Relaxed structures from a DFT study of interstitial H in amorphous In-Ga-Zn oxide (In:Ga:Zn = 1:1:2)

They can include metastable forms and reference structures, such as a clean host or a free molecule. Learned potentials proposed many of the starting structures, and made any amorphous part.

A periodic cell (Ga18HIn18O90Zn36, charge +1), relaxed in r2SCAN:
163
Lattice="12.7258 0 0 0 12.7258 0 0 0 12.7258" pbc="T T T"
Zn 6.246 10.174 0.009
In 6.509 5.918 0.073
Zn 10.816 7.273 0.119
O 7.21 11.797 0.104
In 3.52 2.291 0.185
O 4.46 4.186 0.161
Ga 0.686 8.86 0.237
O 12.45 1.043 0.365
O 9.983 12.228 0.422
O 9.92 2.463 0.454
O 7.584 7.745 0.549
Zn 0.746 5.583 0.575
O 12.376 10.349 0.741
O 2.334 8.46 0.832
O 12.583 7.353 0.965
Ga 8.307 3.136 1.052
In 0.989 12.149 1.054
O 7.008 1.815 1.229
O 2.189 1.216 1.406
O 12.268 4.317 1.377
O 2.551 5.541 1.537
Zn 3.586 9.741 1.496
O 9.548 9.775 1.581
Zn 8.499 11.607 1.591
Zn 10.782 0.867 1.67
Zn 0.414 2.504 1.731
Ga 8.809 8.112 1.92
O 5.579 9.841 1.869
O 5.684 5.869 2.049
Ga 4.203 4.734 2.073
O 10.239 6.908 2.108
O 4.177 2.808 2.401
Zn 10.627 4.946 2.357
Zn 2.375 7.255 2.421
O 2.454 11.046 2.384
O 8.88 4.04 2.545
In 11.22 10.647 2.594
Zn 3.137 0.135 2.806
Zn 5.88 1.768 2.825
In 5.759 7.817 2.815
Zn 12.03 7.507 2.868
O 5.004 0.071 2.977
O 11.679 1.929 2.971
O 0.032 12.083 2.953
O 3.776 8.262 3.231
Ga 5.8 11.166 3.211
O 10.04 12.25 3.165
O 7.541 11.664 3.306
O 7.734 8.143 3.383
O 1.375 2.905 3.544
O 12.049 9.17 3.772
O 0.994 6.844 3.888
Ga 3.163 3.012 3.952
O 3.54 4.846 3.965
Ga 8.005 3.898 4.141
Zn 0.256 1.004 4.189
O 6.399 3.065 4.17
O 11.405 4.749 4.21
In 0.819 4.791 4.193
In 1.187 10.765 4.192
Zn 10.849 2.804 4.426
O 2.091 0.099 4.544
Ga 8.937 11.67 4.487
O 5.392 10.336 4.77
O 5.686 7.314 5.017
O 9.051 2.68 5.119
O 8.37 5.361 5.146
In 7.829 7.383 5.302
In 4.085 8.78 5.302
Zn 4.44 5.846 5.371
O 2.056 9.311 5.384
O 9.391 10.172 5.453
O 3.575 2.325 5.622
Zn 10.372 5.603 5.599
Ga 1.407 7.57 5.671
O 12.409 10.97 5.69
O 12.006 1.889 5.806
Zn 5.542 3.131 5.895
O 9.901 7.445 5.896
In 11.293 9.16 5.872
Ga 2.986 0.564 6.077
O 8.922 12.713 6.069
O 1.303 4.493 6.165
Ga 8.203 1.669 6.369
O 3.049 7.017 6.391
O 12.544 7.533 6.518
Zn 5.715 11.056 6.509
H 8.092 4.892 6.612
Zn 10.794 0.866 6.793
O 4.895 4.66 6.817
O 4.508 12.511 6.791
O 6.504 1.794 6.903
Zn 12.706 3.308 7.005
In 2.961 3.848 7.325
O 11.04 4.518 7.271
O 4.514 9.576 7.283
Zn 0.301 11.688 7.326
O 1.779 0.24 7.397
O 7.541 7.358 7.428
In 9.174 10.934 7.441
O 8.026 4.545 7.555
O 7.11 10.41 7.716
O 9.261 1.919 7.943
Zn 9.392 7.67 7.855
Zn 6.194 8.664 7.922
O 11.152 12.145 7.92
Ga 5.306 0.898 8.043
Zn 12.031 6.285 7.956
O 10.399 9.34 8.066
Ga 9.605 3.756 8.176
O 1.256 2.95 8.45
Zn 3.396 6.774 8.388
In 2.992 10.257 8.446
O 4.015 2.131 8.466
O 0.984 10.379 8.598
In 6.664 5.728 8.749
O 0.794 6.086 9.046
O 5.282 7.281 8.97
O 3.254 4.948 9.14
O 10.549 6.876 9.207
O 6.324 0.114 9.301
In 2.251 1.16 9.264
Zn 8.082 0.981 9.361
O 8.867 11.866 9.387
O 2.955 8.413 9.626
Zn 7.013 11.052 9.656
O 3.401 11.941 9.714
Ga 10.683 12.24 9.684
O 6.143 4.09 9.897
Zn 11.045 8.882 9.934
Zn 4.365 3.52 10.002
O 9.388 4.033 9.955
In 1.338 4.331 10.117
O 0.582 0.336 10.212
Zn 1.318 7.407 10.31
Ga 9.632 5.812 10.447
O 10.686 1.112 10.543
O 7.9 6.507 10.461
O 11.338 10.836 10.633
In 0.721 10.935 10.567
In 4.764 8.452 10.733
Zn 7.669 3.49 10.832
O 6.732 9.486 10.776
O 2.816 2.642 10.926
O 0.334 8.839 11.127
O 7.718 1.538 11.248
O 12.572 3.295 11.223
Ga 12.373 1.488 11.286
Zn 8.136 8.245 11.383
Ga 3.744 11.797 11.524
O 1.646 5.852 11.608
O 10.033 8.637 11.657
Zn 9.439 0.94 11.999
O 10.562 5.622 11.982
O 4.418 10.158 12.029
O 4.889 6.94 12.077
O 2.011 11.455 12.117
O 4.68 0.571 12.248
Zn 11.145 3.852 12.42
Zn 3.392 5.794 12.35
Zn 10.529 10.439 12.447
Ga 6.532 0.721 12.493
O 7.754 4.359 12.556

A periodic cell (Ga18HIn18O90Zn36, charge +1), relaxed in HSE06:
163
Lattice="12.7258 0 0 0 12.7258 0 0 0 12.7258" pbc="T T T"
Zn 6.213 10.203 0.012
In 6.517 5.933 0.116
Zn 10.825 7.27 0.112
O 7.197 11.806 0.124
In 3.509 2.275 0.167
O 4.439 4.151 0.186
Ga 0.698 8.869 0.246
O 12.457 1.038 0.363
O 9.911 2.471 0.446
O 9.977 12.227 0.414
Zn 0.756 5.593 0.578
O 7.607 7.727 0.554
O 12.383 10.354 0.748
O 2.33 8.469 0.867
O 12.589 7.362 0.962
Ga 8.304 3.138 1.052
In 0.994 12.155 1.061
O 7.006 1.822 1.228
O 2.194 1.219 1.399
O 12.259 4.321 1.358
O 2.556 5.544 1.531
Zn 3.573 9.723 1.582
O 9.554 9.767 1.592
Zn 8.505 11.595 1.593
Zn 10.788 0.862 1.659
Zn 0.399 2.514 1.735
Ga 8.814 8.109 1.931
O 5.573 9.833 1.881
O 5.656 5.882 2.05
Ga 4.191 4.717 2.075
O 10.244 6.91 2.099
O 4.163 2.799 2.427
Zn 10.622 4.947 2.353
Zn 2.381 7.239 2.437
O 2.441 11.06 2.4
O 8.873 4.036 2.546
In 11.224 10.644 2.587
Zn 3.143 0.141 2.81
Zn 5.869 1.771 2.822
In 5.76 7.812 2.842
Zn 12.03 7.516 2.86
O 0.028 12.077 2.949
O 5.01 0.061 2.98
O 11.676 1.92 2.972
O 3.786 8.253 3.242
Ga 5.806 11.163 3.218
O 10.04 12.234 3.153
O 7.547 11.644 3.315
O 7.733 8.105 3.387
O 1.361 2.934 3.542
O 12.028 9.174 3.768
O 0.985 6.83 3.893
Ga 3.141 3.03 3.959
O 3.533 4.853 3.954
Ga 8.005 3.886 4.141
Zn 0.248 1.005 4.192
O 6.406 3.056 4.174
O 11.395 4.746 4.208
In 0.792 4.793 4.218
In 1.181 10.786 4.198
Zn 10.85 2.799 4.428
O 2.084 0.105 4.547
Ga 8.945 11.674 4.484
O 5.383 10.333 4.771
O 5.683 7.323 5.028
O 9.047 2.671 5.117
O 8.361 5.344 5.152
In 7.824 7.353 5.302
In 4.08 8.788 5.306
O 2.06 9.308 5.332
Zn 4.418 5.858 5.367
O 9.414 10.193 5.458
O 3.549 2.323 5.616
Zn 10.357 5.591 5.605
Ga 1.403 7.589 5.656
O 12.433 10.946 5.704
O 11.995 1.887 5.813
Zn 5.519 3.117 5.885
O 9.898 7.446 5.877
In 11.29 9.162 5.86
Ga 2.976 0.569 6.08
O 8.912 12.717 6.064
O 1.292 4.487 6.169
Ga 8.193 1.67 6.364
O 3.04 7.042 6.385
O 12.546 7.549 6.51
Zn 5.698 11.06 6.508
H 8.074 4.897 6.628
Zn 10.773 0.873 6.803
O 4.84 4.641 6.782
O 4.509 12.53 6.776
O 6.502 1.801 6.903
Zn 12.698 3.304 7.013
In 2.944 3.842 7.32
O 11.03 4.517 7.274
O 4.501 9.582 7.285
Zn 0.311 11.675 7.342
O 1.774 0.255 7.397
O 7.549 7.361 7.417
In 9.17 10.938 7.431
O 8.025 4.568 7.57
O 7.112 10.41 7.701
Zn 9.402 7.679 7.83
O 9.248 1.927 7.936
Zn 6.196 8.661 7.893
O 11.159 12.151 7.916
Ga 5.304 0.901 8.034
Zn 12.048 6.3 7.954
O 10.388 9.355 8.053
Ga 9.595 3.759 8.174
Zn 3.428 6.767 8.379
O 4.011 2.123 8.462
O 1.259 2.951 8.452
In 3.012 10.234 8.494
O 1.016 10.383 8.618
In 6.711 5.761 8.796
O 5.307 7.285 8.968
O 3.238 4.946 9.123
O 0.774 6.079 9.079
O 10.556 6.894 9.19
O 6.323 0.106 9.28
In 2.249 1.162 9.258
Zn 8.075 0.969 9.364
O 8.875 11.863 9.371
O 2.988 8.393 9.634
Zn 7.02 11.043 9.637
O 3.4 11.936 9.716
Ga 10.688 12.23 9.674
O 9.381 4.048 9.947
O 6.147 4.114 9.893
Zn 11.028 8.892 9.921
Zn 4.368 3.529 9.963
In 1.338 4.328 10.113
O 0.601 0.334 10.22
Zn 1.339 7.399 10.329
Ga 9.659 5.822 10.429
O 7.941 6.53 10.444
O 10.698 1.091 10.544
O 11.353 10.834 10.62
In 0.727 10.938 10.576
In 4.791 8.436 10.738
Zn 7.661 3.507 10.844
O 6.738 9.486 10.78
O 2.826 2.635 10.916
O 0.377 8.853 11.142
O 7.71 1.542 11.246
O 12.579 3.28 11.208
Ga 12.381 1.477 11.284
Zn 8.145 8.252 11.397
Ga 3.738 11.794 11.522
O 1.664 5.831 11.607
O 10.045 8.647 11.655
Zn 9.443 0.95 11.994
O 10.569 5.625 11.967
O 4.914 6.902 12.043
O 4.422 10.154 11.984
O 2.008 11.467 12.122
O 4.681 0.567 12.246
Zn 11.155 3.854 12.399
Zn 3.408 5.771 12.356
Zn 10.548 10.445 12.443
Ga 6.532 0.727 12.499
O 7.727 4.364 12.573

A periodic cell (Ga18In18O90Zn36), relaxed in r2SCAN:
162
Lattice="12.7258 0 0 0 12.7258 0 0 0 12.7258" pbc="T T T"
In 6.578 5.97 0.043
Zn 6.245 10.158 0.025
In 3.506 2.189 0.13
Zn 10.791 7.276 0.123
O 7.212 11.781 0.066
O 4.371 4.061 0.235
Ga 0.675 8.846 0.25
O 12.478 1.045 0.384
O 9.923 2.44 0.428
O 9.991 12.216 0.381
Zn 0.751 5.568 0.564
O 7.601 7.78 0.568
O 12.357 10.338 0.749
O 2.329 8.426 0.814
Ga 8.314 3.125 1.03
O 12.575 7.332 0.964
In 0.983 12.132 1.081
O 7.017 1.801 1.16
O 12.272 4.286 1.335
O 2.247 1.18 1.428
Zn 3.58 9.699 1.516
Zn 8.497 11.587 1.546
O 2.536 5.497 1.576
O 9.514 9.743 1.631
Zn 10.775 0.894 1.664
Zn 0.425 2.503 1.758
O 5.596 9.73 1.863
O 5.617 5.861 1.978
Ga 8.787 8.078 2.001
Ga 4.2 4.653 2.097
O 10.239 6.882 2.093
Zn 10.686 4.933 2.36
Zn 2.374 7.239 2.406
O 2.406 10.987 2.397
O 8.918 4.054 2.519
O 4.422 2.79 2.642
In 11.186 10.643 2.591
Zn 3.137 0.068 2.839
O 4.994 12.657 2.75
Zn 6.013 1.539 2.854
Zn 12.03 7.464 2.867
In 5.729 7.75 2.877
O 11.672 1.952 3.002
O 0 12.078 2.968
O 9.998 12.28 3.085
O 3.739 8.273 3.231
Ga 5.783 11.072 3.179
O 7.522 11.561 3.257
O 1.456 2.853 3.508
O 7.721 7.892 3.455
O 11.981 9.136 3.763
O 1.002 6.858 3.881
Ga 3.246 2.939 4.047
O 3.439 4.827 4.005
Ga 8.057 3.747 4.088
Zn 0.261 1.008 4.209
O 7.226 2.092 4.214
In 1.034 4.782 4.152
O 11.574 4.819 4.172
In 1.145 10.739 4.205
Ga 8.908 11.716 4.43
Zn 10.965 2.904 4.486
O 2.085 0.037 4.554
O 5.274 10.369 4.758
O 7.047 5.006 4.878
O 5.565 7.369 5.069
In 3.993 8.803 5.316
O 9.279 3.123 5.396
Zn 4.384 5.845 5.364
In 7.672 6.956 5.354
O 1.951 9.277 5.429
O 9.406 10.241 5.409
O 3.336 2.312 5.742
Zn 10.972 5.804 5.698
Ga 1.331 7.516 5.692
O 12.373 10.923 5.689
O 12.058 1.869 5.841
O 9.744 7.25 5.805
In 11.206 9.146 5.827
Ga 8.055 1.74 5.926
O 8.837 0.073 5.96
Ga 2.993 0.515 6.083
O 1.29 4.555 6.188
O 2.972 7.039 6.42
O 12.367 7.351 6.404
Zn 5.694 11.106 6.479
Zn 6.462 4.061 6.565
O 4.697 12.713 6.568
Zn 10.679 1.06 6.873
O 4.791 4.857 6.946
O 6.64 2.177 6.997
Zn 12.723 3.33 7.019
In 2.981 3.8 7.307
O 11.092 4.56 7.336
O 4.447 9.67 7.268
Zn 0.231 11.651 7.331
O 7.475 7.453 7.423
In 9.146 10.992 7.379
O 1.943 12.655 7.457
O 7.985 4.822 7.576
O 7.089 10.454 7.668
Zn 9.337 7.664 7.761
Ga 5.401 1.108 7.856
O 9.244 1.987 7.865
Zn 6.121 8.73 7.859
O 10.365 9.335 7.949
O 11.113 12.211 7.86
Ga 9.467 3.841 8.023
Zn 11.97 6.248 8.127
O 1.274 2.874 8.435
Zn 3.443 6.713 8.371
In 2.878 10.265 8.413
O 4.03 2.143 8.482
O 0.862 10.299 8.609
In 6.735 5.874 8.915
O 5.269 7.352 8.985
O 6.34 0.19 9.113
O 0.779 6.089 9.1
Zn 8.086 1.055 9.177
O 3.209 4.92 9.168
O 10.46 6.952 9.215
In 2.307 1.098 9.258
O 8.853 11.891 9.33
O 2.934 8.42 9.621
Zn 6.968 11.128 9.59
Ga 10.665 12.248 9.637
O 3.38 11.861 9.75
O 9.363 4.074 9.88
Zn 10.989 8.902 9.877
Zn 4.37 3.526 9.988
O 6.12 4.186 9.987
In 1.343 4.292 10.106
O 0.612 0.308 10.21
Zn 1.362 7.399 10.356
O 10.723 1.087 10.546
Ga 9.616 5.809 10.454
O 7.905 6.569 10.607
O 11.312 10.819 10.567
In 0.703 10.908 10.577
In 4.728 8.464 10.745
Zn 7.685 3.473 10.792
O 6.704 9.549 10.752
O 2.816 2.587 10.9
O 0.335 8.828 11.15
O 7.72 1.513 11.161
O 12.587 3.268 11.216
Ga 12.402 1.46 11.285
Zn 8.134 8.364 11.419
Ga 3.728 11.737 11.547
O 1.676 5.814 11.618
O 10.041 8.668 11.66
Zn 9.421 0.925 11.95
O 10.601 5.625 11.952
O 4.898 6.866 12.004
O 4.395 10.113 12.099
O 1.989 11.431 12.141
O 4.696 0.521 12.188
Ga 6.549 0.711 12.431
Zn 11.15 3.839 12.392
Zn 3.418 5.724 12.377
Zn 10.543 10.451 12.418
O 7.76 4.349 12.54

A periodic cell (Ga18In18O90Zn36), relaxed in HSE06:
162
Lattice="12.7258 0 0 0 12.7258 0 0 0 12.7258" pbc="T T T"
Zn 6.213 10.188 0.024
In 3.487 2.167 0.09
In 6.586 5.978 0.089
Zn 10.799 7.275 0.113
O 7.201 11.791 0.08
O 4.346 4.018 0.264
Ga 0.689 8.86 0.259
O 12.489 1.043 0.388
O 9.915 2.447 0.423
O 9.988 12.214 0.373
Zn 0.762 5.582 0.571
O 7.622 7.761 0.575
O 2.326 8.437 0.849
O 12.365 10.347 0.755
Ga 8.311 3.125 1.031
O 12.579 7.346 0.958
In 0.993 12.141 1.088
O 7.012 1.807 1.157
O 12.264 4.297 1.322
O 2.262 1.182 1.419
Zn 8.505 11.569 1.543
O 2.548 5.503 1.571
Zn 3.573 9.69 1.574
O 9.524 9.734 1.64
Zn 10.78 0.888 1.657
Zn 0.405 2.52 1.765
O 5.589 9.73 1.872
O 5.594 5.866 1.985
Ga 8.794 8.077 2.011
Ga 4.189 4.638 2.105
O 10.242 6.885 2.086
Zn 10.68 4.936 2.359
Zn 2.38 7.229 2.422
O 2.4 11.002 2.407
O 8.911 4.05 2.521
In 11.194 10.641 2.583
O 4.431 2.808 2.7
Zn 3.146 0.074 2.838
O 5.003 12.652 2.779
Zn 6.003 1.548 2.852
Zn 12.03 7.479 2.858
In 5.729 7.746 2.892
O 11.667 1.947 3.004
O 0.002 12.073 2.965
O 10.005 12.262 3.078
O 3.752 8.263 3.24
Ga 5.794 11.069 3.189
O 7.534 11.54 3.261
O 1.449 2.876 3.507
O 7.715 7.874 3.451
O 11.959 9.141 3.763
O 0.993 6.849 3.882
O 3.408 4.846 4.006
Ga 3.229 2.964 4.066
Ga 8.055 3.743 4.09
Zn 0.257 1.015 4.212
O 7.229 2.092 4.207
In 1.018 4.786 4.176
O 11.569 4.818 4.171
In 1.148 10.764 4.209
Ga 8.917 11.717 4.425
Zn 10.965 2.904 4.492
O 2.085 0.048 4.555
O 5.281 10.359 4.763
O 7.06 5.005 4.885
O 5.563 7.37 5.072
In 7.669 6.947 5.348
In 3.996 8.807 5.314
O 9.27 3.112 5.391
Zn 4.362 5.857 5.365
O 1.963 9.275 5.373
O 9.425 10.258 5.414
O 3.316 2.323 5.748
Zn 10.959 5.796 5.698
Ga 1.327 7.538 5.673
O 12.403 10.899 5.703
O 12.043 1.872 5.846
O 9.738 7.245 5.783
In 11.21 9.156 5.82
O 8.832 0.077 5.95
Ga 8.042 1.738 5.912
Ga 2.976 0.533 6.09
O 1.281 4.549 6.195
O 2.961 7.061 6.416
O 12.369 7.369 6.397
Zn 5.669 11.108 6.486
Zn 6.445 4.065 6.575
O 4.67 12.713 6.576
Zn 10.66 1.054 6.872
O 4.757 4.843 6.927
O 6.628 2.169 6.978
Zn 12.714 3.325 7.028
In 2.962 3.795 7.309
O 11.078 4.565 7.335
O 4.44 9.657 7.269
Zn 0.247 11.651 7.342
O 1.894 0.016 7.45
O 7.483 7.442 7.404
In 9.14 10.992 7.37
O 7.97 4.814 7.586
Zn 9.345 7.66 7.732
O 7.089 10.452 7.656
Ga 5.395 1.107 7.849
Zn 6.133 8.719 7.835
O 9.236 1.991 7.87
O 10.352 9.342 7.932
O 11.116 12.21 7.854
Ga 9.456 3.84 8.024
Zn 11.982 6.256 8.114
O 1.267 2.89 8.447
Zn 3.482 6.697 8.357
O 4.022 2.135 8.476
In 2.912 10.205 8.474
O 0.91 10.311 8.619
In 6.765 5.881 8.934
O 5.3 7.346 8.985
O 6.339 0.183 9.094
O 0.745 6.082 9.144
Zn 8.081 1.045 9.177
In 2.292 1.108 9.248
O 3.192 4.917 9.153
O 10.463 6.962 9.196
O 8.861 11.885 9.314
O 2.971 8.383 9.638
Zn 6.978 11.119 9.575
Ga 10.67 12.241 9.625
O 3.366 11.847 9.743
O 9.354 4.086 9.874
Zn 10.957 8.912 9.857
Zn 4.37 3.531 9.951
O 6.123 4.189 9.966
In 1.338 4.295 10.108
O 0.626 0.308 10.225
Ga 9.634 5.818 10.435
Zn 1.377 7.387 10.378
O 11.328 10.816 10.548
O 10.733 1.065 10.55
O 7.932 6.578 10.59
In 0.712 10.915 10.578
Zn 7.677 3.49 10.803
In 4.764 8.436 10.753
O 6.711 9.545 10.758
O 2.817 2.58 10.883
O 7.713 1.517 11.16
O 12.592 3.255 11.211
O 0.387 8.849 11.164
Ga 12.405 1.452 11.29
Zn 8.14 8.357 11.43
Ga 3.721 11.728 11.536
O 1.696 5.794 11.624
O 10.049 8.678 11.654
Zn 9.424 0.934 11.946
O 10.6 5.629 11.939
O 4.923 6.833 11.992
O 4.394 10.104 12.059
O 1.986 11.446 12.144
O 4.696 0.512 12.178
Ga 6.548 0.717 12.433
Zn 11.157 3.845 12.376
Zn 3.436 5.702 12.388
Zn 10.568 10.459 12.408
O 7.732 4.352 12.557

A periodic cell (Ga18HIn18O90Zn36, charge +1), relaxed in r2SCAN:
163
Lattice="12.7258 0 0 0 12.7258 0 0 0 12.7258" pbc="T T T"
Zn 6.349 10.154 0.036
O 4.357 4.231 0.096
Zn 10.768 7.303 0.147
O 7.212 11.831 0.083
In 3.514 2.31 0.188
Ga 0.68 8.884 0.274
O 12.457 1.052 0.409
O 9.985 12.27 0.372
O 9.939 2.458 0.493
Zn 0.722 5.635 0.663
O 7.481 8.109 0.709
O 12.385 10.396 0.752
O 2.326 8.45 0.921
O 12.542 7.397 0.978
Ga 8.302 3.121 1.088
In 0.997 12.15 1.067
O 7.003 1.806 1.17
Zn 3.55 9.907 1.178
O 2.215 1.212 1.412
Zn 8.498 11.66 1.549
O 12.333 4.359 1.573
Zn 10.779 0.944 1.681
O 2.568 5.5 1.676
O 9.578 9.84 1.678
Zn 0.508 2.425 1.798
O 5.853 5.657 1.811
O 5.448 9.834 1.804
Ga 4.293 4.715 2.134
O 10.177 6.957 2.118
Ga 8.782 8.233 2.067
In 5.872 7.719 2.178
O 2.442 11.021 2.338
O 4.346 2.779 2.41
Zn 10.491 5.018 2.427
Zn 2.454 7.287 2.538
In 11.215 10.725 2.635
O 8.829 3.959 2.652
O 4.982 12.706 2.827
Zn 3.121 0.116 2.865
Zn 5.986 1.593 2.866
Zn 12.014 7.538 2.867
O 11.731 1.973 3.043
O 0.051 12.077 3.005
O 9.986 12.368 3.092
Ga 5.734 11.081 3.18
O 7.499 11.528 3.25
O 4.126 7.749 3.291
O 7.579 8.028 3.43
O 1.58 2.852 3.563
O 0.952 6.764 3.817
O 12.028 9.193 3.772
In 0.723 4.684 3.858
Ga 3.378 2.993 4.041
O 3.914 4.773 4.046
Ga 7.908 3.784 4.235
O 11.344 4.797 4.192
In 1.236 10.665 4.18
Zn 0.234 0.949 4.281
Ga 8.885 11.75 4.409
O 6.879 2.253 4.476
Zn 10.801 2.847 4.467
O 2.085 12.707 4.589
O 5.16 10.406 4.752
O 7.172 5.222 5.036
O 2.073 8.999 5.142
In 4.125 8.622 5.195
Zn 5.162 5.539 5.343
In 7.761 7.226 5.327
O 9.493 10.286 5.36
O 9.147 3.061 5.465
O 3.733 2.114 5.604
Zn 10.99 5.895 5.703
Ga 1.336 7.342 5.657
O 11.961 1.875 5.824
O 5.7 7.414 5.795
O 9.803 7.395 5.792
O 12.588 10.857 5.761
O 8.804 0.092 5.932
O 1.035 4.634 5.937
In 11.296 9.193 5.857
Ga 2.942 0.527 6.121
Ga 7.884 1.715 6.106
O 12.373 7.342 6.409
Zn 5.623 10.977 6.503
H 7.532 4.746 6.63
O 2.801 6.794 6.652
Zn 10.569 1.036 6.823
Zn 5.156 2.703 6.936
Zn 12.659 3.327 6.929
O 4.724 4.532 6.948
O 4.265 12.269 7.034
O 4.402 9.456 7.24
O 11.022 4.613 7.313
In 2.646 4.658 7.251
In 9.128 10.987 7.324
Zn 0.254 11.83 7.337
O 1.63 0.495 7.387
O 6.553 1.463 7.362
O 7.729 4.454 7.558
O 7.679 7.253 7.572
Zn 6.121 8.465 7.605
O 7.085 10.32 7.62
Zn 9.462 7.717 7.822
O 11.102 12.233 7.838
O 9.168 1.946 7.874
Ga 9.455 3.773 7.928
O 10.419 9.394 7.97
Zn 11.978 6.242 8.152
O 1.244 3.274 8.388
In 2.999 10.301 8.405
Zn 3.483 6.987 8.513
Ga 4.851 0.315 8.633
O 1.012 10.51 8.597
O 4.125 2.014 8.654
In 6.787 5.818 8.931
Zn 7.743 0.96 9.052
O 0.819 6.169 9.101
O 5.347 7.325 9.063
In 2.091 1.472 9.193
O 8.799 11.918 9.232
O 3.249 5.112 9.274
O 10.55 6.996 9.305
Zn 7.117 10.847 9.613
Ga 10.591 12.314 9.599
O 9.299 4.172 9.74
O 2.991 8.54 9.73
O 3.468 12.04 9.66
O 6.2 12.529 9.675
Zn 4.333 3.611 9.94
Zn 10.982 8.961 9.937
O 0.628 0.435 10.243
In 1.352 4.436 10.246
O 6.09 4.348 10.319
Zn 1.34 7.512 10.35
O 10.709 1.136 10.543
Ga 9.668 5.818 10.485
O 7.934 6.502 10.65
O 11.29 10.899 10.554
In 0.685 11.021 10.564
Zn 7.816 3.428 10.769
In 4.841 8.498 10.782
O 2.74 2.75 10.932
O 6.784 9.433 10.859
O 7.705 1.524 11.103
O 0.358 8.938 11.165
Ga 12.356 1.519 11.331
O 12.58 3.336 11.321
Ga 3.772 11.877 11.491
Zn 8.137 8.207 11.565
O 1.599 5.982 11.711
O 10.036 8.702 11.714
Zn 9.4 0.964 11.938
O 10.643 5.62 11.998
O 4.446 10.245 12.027
O 2.043 11.496 12.09
O 4.672 0.657 12.185
O 4.896 7.045 12.245
Ga 6.537 0.73 12.382
In 6.189 5.394 12.377
Zn 10.548 10.507 12.439
O 7.902 4.315 12.517
Zn 3.304 6.01 12.542
Zn 11.183 3.869 12.563

A periodic cell (Ga18HIn18O90Zn36, charge +1), relaxed in HSE06:
163
Lattice="12.7258 0 0 0 12.7258 0 0 0 12.7258" pbc="T T T"
Zn 6.335 10.167 0.042
O 4.341 4.198 0.107
Zn 10.78 7.307 0.139
O 7.199 11.842 0.092
In 3.501 2.289 0.168
Ga 0.694 8.898 0.294
O 12.469 1.047 0.41
O 9.98 12.272 0.359
O 9.93 2.466 0.481
Zn 0.723 5.65 0.684
O 7.483 8.117 0.725
O 12.391 10.406 0.762
O 12.546 7.413 0.982
O 2.323 8.454 0.956
Ga 8.299 3.128 1.079
In 1.003 12.156 1.079
O 6.995 1.821 1.152
Zn 3.56 9.892 1.22
O 2.22 1.214 1.41
O 12.312 4.361 1.549
Zn 8.507 11.652 1.541
Zn 10.781 0.945 1.665
O 2.575 5.509 1.674
O 9.587 9.836 1.685
Zn 0.499 2.438 1.805
O 5.82 5.666 1.798
O 5.461 9.832 1.821
Ga 4.279 4.705 2.14
O 10.182 6.964 2.11
Ga 8.789 8.234 2.073
In 5.893 7.714 2.193
O 2.434 11.025 2.347
O 4.335 2.781 2.425
Zn 10.49 5.023 2.419
O 8.819 3.973 2.639
Zn 2.471 7.279 2.56
In 11.222 10.72 2.627
Zn 5.973 1.598 2.846
O 4.985 12.7 2.843
Zn 3.124 0.11 2.873
Zn 12.016 7.547 2.868
O 11.731 1.962 3.042
O 0.054 12.061 3.01
O 10.003 12.354 3.084
Ga 5.754 11.086 3.184
O 7.515 11.529 3.249
O 4.148 7.768 3.285
O 7.593 7.999 3.435
O 1.578 2.892 3.544
O 0.952 6.757 3.827
O 12.015 9.199 3.775
In 0.714 4.692 3.892
Ga 3.366 3.007 4.044
O 3.907 4.78 4.044
Ga 7.907 3.791 4.222
O 11.345 4.802 4.186
In 1.238 10.668 4.187
Zn 0.213 0.93 4.284
O 6.89 2.256 4.441
Ga 8.899 11.757 4.401
Zn 10.809 2.849 4.467
O 2.078 12.702 4.598
O 5.195 10.404 4.755
O 7.167 5.212 5.046
O 2.095 8.991 5.102
In 4.144 8.645 5.175
In 7.75 7.205 5.331
O 9.142 3.058 5.444
Zn 5.153 5.529 5.361
O 9.51 10.308 5.366
O 3.712 2.104 5.588
Zn 10.979 5.891 5.705
Ga 1.338 7.365 5.657
O 11.955 1.872 5.825
O 5.688 7.415 5.786
O 9.792 7.391 5.778
O 12.621 10.819 5.781
O 8.803 0.099 5.919
O 1.024 4.622 5.95
In 11.29 9.2 5.853
Ga 2.937 0.523 6.126
Ga 7.884 1.724 6.062
O 12.371 7.356 6.399
Zn 5.613 10.995 6.511
H 7.544 4.749 6.656
O 2.766 6.792 6.677
Zn 10.56 1.03 6.825
Zn 5.125 2.674 6.931
Zn 12.64 3.328 6.935
O 4.674 4.504 6.936
O 4.287 12.307 7.026
O 4.384 9.469 7.228
O 6.588 1.518 7.336
O 11.015 4.621 7.316
In 2.621 4.668 7.256
In 9.112 10.987 7.315
O 1.639 0.488 7.402
Zn 0.265 11.81 7.354
O 7.753 4.491 7.585
O 7.67 7.261 7.556
Zn 6.111 8.468 7.59
O 7.081 10.321 7.617
Zn 9.459 7.714 7.797
O 11.112 12.231 7.832
O 9.198 1.96 7.883
Ga 9.462 3.776 7.95
O 10.395 9.403 7.952
Zn 11.994 6.261 8.141
O 1.231 3.284 8.393
In 2.994 10.236 8.441
Zn 3.5 6.964 8.523
O 1.027 10.501 8.623
Ga 4.806 0.28 8.667
O 4.111 1.987 8.672
Zn 7.736 0.969 9.012
In 6.814 5.849 8.954
O 0.802 6.164 9.135
O 5.361 7.332 9.061
In 2.066 1.502 9.182
O 8.806 11.917 9.21
O 3.23 5.103 9.269
O 10.555 7.009 9.281
Zn 7.117 10.854 9.606
Ga 10.593 12.304 9.584
O 6.212 12.542 9.642
O 3.012 8.507 9.747
O 3.501 11.954 9.672
O 9.312 4.18 9.755
Zn 4.331 3.615 9.92
Zn 10.939 8.976 9.915
O 0.657 0.433 10.252
In 1.343 4.436 10.253
O 6.087 4.369 10.315
Zn 1.339 7.503 10.38
O 10.729 1.108 10.546
Ga 9.689 5.834 10.47
O 11.301 10.895 10.54
O 7.971 6.53 10.621
In 0.688 11.021 10.575
Zn 7.813 3.445 10.773
In 4.855 8.485 10.79
O 2.733 2.751 10.928
O 6.773 9.442 10.863
O 7.699 1.534 11.096
O 0.402 8.956 11.193
Ga 12.367 1.505 11.333
O 12.583 3.318 11.303
Ga 3.767 11.849 11.51
Zn 8.128 8.211 11.58
O 1.597 5.963 11.72
O 10.034 8.71 11.708
Zn 9.401 0.975 11.924
O 10.647 5.63 11.986
O 4.435 10.219 12.046
O 2.034 11.509 12.097
O 4.669 0.646 12.173
O 4.894 7.006 12.203
Ga 6.539 0.738 12.373
In 6.147 5.351 12.389
Zn 10.564 10.513 12.432
Zn 11.191 3.873 12.538
O 7.878 4.326 12.522
Zn 3.3 5.996 12.55
